Relaxed surfaces of Mn3NiN (Pm-3m)

Miller indices refer to the conventional cell with roughly a = 3.9 Å. A slab's termination, or an adsorbate's site, needn't be the most stable one. Unless it was free, the lattice is the bulk crystal's, which may come from another functional.

A (310) slab (54 Mn, 18 N and 18 Ni atoms), relaxed in r2SCAN with the first 34 atoms held:
90
Lattice="7.6989 0 0 0 12.3175 0 0 0 25.3658" pbc="T T F"
Mn 1.869 1.848 10.835
Mn 5.718 1.848 10.835
Mn 1.981 8.006 10.835
Mn 5.83 8.006 10.835
Mn 0 0 11.451
N 1.925 0 11.451
Mn 3.849 0 11.451
N 5.774 0 11.451
Ni 0 6.159 11.451
Ni 3.849 6.159 11.451
Mn 1.981 4.311 12.067
Mn 5.83 4.311 12.067
Mn 1.869 10.47 12.067
Mn 5.718 10.47 12.067
Ni 0 2.464 12.683
Ni 3.849 2.464 12.683
Mn 0 8.622 12.683
N 1.925 8.622 12.683
Mn 3.849 8.622 12.683
N 5.774 8.622 12.683
Mn 1.981 0.616 13.299
Mn 5.83 0.616 13.299
Mn 1.869 6.775 13.299
Mn 5.718 6.775 13.299
Mn 0 4.927 13.915
N 1.925 4.927 13.915
Mn 3.849 4.927 13.915
N 5.774 4.927 13.915
Ni 0 11.086 13.915
Ni 3.849 11.086 13.915
Mn 1.869 3.079 14.531
Mn 5.718 3.079 14.531
Mn 1.981 9.238 14.531
Mn 5.83 9.238 14.531
Mn 1.875 0.821 7.455
Mn 5.724 0.821 7.455
N 1.91 11.119 7.706
N 5.76 11.119 7.706
Mn 3.839 11.172 7.853
Mn 7.689 11.172 7.853
Ni 3.762 4.903 8.17
Ni 7.612 4.903 8.17
Mn 1.858 3.204 8.261
Mn 5.707 3.204 8.261
Mn 1.852 9.327 8.521
Mn 5.701 9.327 8.521
Mn 0.001 7.36 9.014
N 1.911 7.431 8.95
Mn 3.85 7.36 9.014
N 5.761 7.431 8.95
Ni 3.789 1.299 9.053
Ni 7.638 1.299 9.053
Mn 1.88 5.592 9.633
Mn 5.73 5.592 9.633
Mn 1.986 11.682 9.615
Mn 5.836 11.682 9.615
Ni 3.826 9.871 10.246
Ni 7.675 9.871 10.246
N 1.899 3.709 10.257
Mn 3.825 3.699 10.257
N 5.749 3.709 10.257
Mn 7.675 3.699 10.257
N 1.923 1.225 15.122
N 5.772 1.225 15.122
Mn 0.003 1.251 15.108
Mn 3.852 1.251 15.108
Ni 3.8 7.366 15.104
Ni 7.65 7.366 15.104
Mn 1.881 11.654 15.619
Mn 5.73 11.654 15.619
Mn 1.954 5.395 15.834
Mn 5.804 5.395 15.834
Ni 0.008 3.639 16.11
Ni 3.857 3.639 16.11
Mn 3.841 9.89 16.375
Mn 7.691 9.89 16.375
N 1.913 9.821 16.486
N 5.763 9.821 16.486
Mn 1.83 7.849 16.815
Mn 5.68 7.849 16.815
Mn 1.913 1.887 17.107
Mn 5.762 1.887 17.107
Ni 3.843 0.062 17.269
Ni 7.692 0.062 17.269
Mn 3.799 5.861 17.61
Mn 7.648 5.861 17.61
N 1.878 6.122 17.603
N 5.727 6.122 17.603
Mn 1.91 11.161 18.174
Mn 5.759 11.161 18.174
